Relaxed point defects in Zn2SbI (I-42d)

Each is one defect in a periodic cell, named by the atoms that it adds and removes. Nearby atoms may have rearranged, and its site needn't be the most stable one. Unless it was free, the lattice is the bulk crystal's, which may come from another functional.

One interstitial Zn atom (I32Sb32Zn65, charge +2), relaxed in r2SCAN+rVV10:
129
Lattice="12.4002 12.4002 0 -12.4002 12.4002 0 0 12.4002 12.6317" pbc="T T T"
Sb 6.172 12.383 0.018
I -3.048 21.656 0.031
Zn -1.181 16.962 1.447
Zn -4.905 7.775 1.542
Zn 1.259 7.771 1.543
Zn 7.488 13.942 1.544
Zn -11.135 14.02 1.526
Zn -5.067 20.173 1.541
Zn 1.554 20.163 1.54
Zn -1.281 4.671 1.575
Zn -1.254 10.849 1.578
Zn 4.888 10.837 1.59
Zn -7.405 10.895 1.571
Zn -4.909 13.943 1.582
Zn 1.285 13.905 1.585
Zn 5.012 17.024 1.558
Zn -7.495 17.102 1.589
Zn -1.349 20.05 1.622
Zn -1.2 23.337 1.659
Sb 0.007 3.127 3.139
I -3.105 6.194 3.138
I 3.098 6.213 3.148
Sb -6.169 9.316 3.133
Sb 0.008 9.3 3.148
I -3.089 12.417 3.134
Sb -6.228 15.497 3.118
Sb 0.052 15.512 3.133
I -3.109 18.585 3.115
I 3.164 18.577 3.134
I 3.076 24.78 3.133
Sb 6.174 9.316 3.177
I 3.104 12.394 3.153
Sb 6.24 15.471 3.156
Sb 0.121 21.662 3.157
I -3.069 24.752 3.153
Zn -1.561 8.039 4.702
Zn -4.649 10.605 4.718
Zn 1.547 10.574 4.728
Zn -7.771 14.234 4.714
Zn 4.671 14.229 4.731
Zn -1.567 14.27 4.671
Zn -10.856 16.808 4.718
Zn 1.599 16.769 4.716
Zn 7.777 16.775 4.723
Zn -7.78 20.434 4.734
Zn 4.716 20.442 4.732
Zn -4.657 22.965 4.741
Zn -1.537 26.642 4.698
Zn 1.64 23.108 4.815
Zn -4.84 16.621 4.917
Zn -1.411 20.456 4.875
I -0.006 6.198 6.301
Sb -3.105 9.306 6.277
Sb 3.088 9.303 6.315
I -6.197 12.408 6.288
I 0.007 12.421 6.285
Sb -9.305 15.525 6.289
Sb -3.068 15.492 6.329
Sb 3.132 15.506 6.307
I -6.221 18.599 6.34
I 0.041 18.572 6.308
I 6.24 18.601 6.298
Sb -3.094 21.702 6.309
Sb 3.105 21.651 6.29
I -6.184 24.777 6.301
I 0.001 24.782 6.278
Sb -3.09 27.874 6.294
Zn -1.837 10.873 7.816
Zn 4.364 23.268 7.81
Zn -1.838 29.457 7.842
Zn -4.356 13.94 7.897
Zn 1.835 13.982 7.892
Zn -8.038 17.039 7.905
Zn -1.811 17.047 7.909
Zn 4.396 17.085 7.858
Zn -10.603 20.145 7.86
Zn -4.337 20.132 7.898
Zn 1.827 20.187 7.939
Zn 8.044 20.188 7.894
Zn -1.831 23.237 7.906
Zn -8.027 23.256 7.87
Zn -4.366 26.348 7.889
Zn 1.888 26.35 7.876
I 0.031 9.334 9.431
Sb 3.133 12.429 9.446
Sb 9.319 18.601 9.441
I -6.187 21.682 9.449
I 6.177 21.689 9.419
Sb 3.116 24.777 9.445
Sb -3.069 12.382 9.457
I -6.193 15.485 9.465
I 0.003 15.472 9.468
I 6.226 15.521 9.45
Sb -9.317 18.621 9.462
Sb -3.071 18.595 9.479
Sb 3.105 18.597 9.454
I 0.003 21.7 9.457
Sb -3.099 24.8 9.465
I -0.003 27.877 9.479
Zn 7.612 23.62 10.915
Zn -1.393 32.249 10.864
Zn 1.533 17.351 11.026
Zn -7.695 19.842 11.005
Zn 4.644 19.886 11.014
Zn -4.639 23.516 11.044
Zn 1.566 23.541 11.041
Zn -10.808 23.564 11.026
Zn 4.671 26.044 11.014
Zn -7.748 26.116 11.04
Zn 1.658 29.527 10.958
Zn -4.627 29.752 11.032
Zn -1.547 13.651 11.064
Zn -4.609 17.313 11.056
Zn -1.544 19.889 11.055
Zn -1.544 26.042 11.051
I 3.108 15.516 12.613
Sb -6.163 18.596 12.612
Sb -0.004 18.603 12.62
Sb 6.178 18.586 12.582
I -9.226 21.718 12.596
I -3.089 21.703 12.613
I 3.107 21.689 12.604
Sb -12.357 24.797 12.622
Sb -6.178 24.839 12.594
Sb 0.011 24.787 12.623
I -3.055 27.925 12.608
I 3.112 27.869 12.62
I 9.317 27.862 12.619
Sb 0.146 31.036 12.562
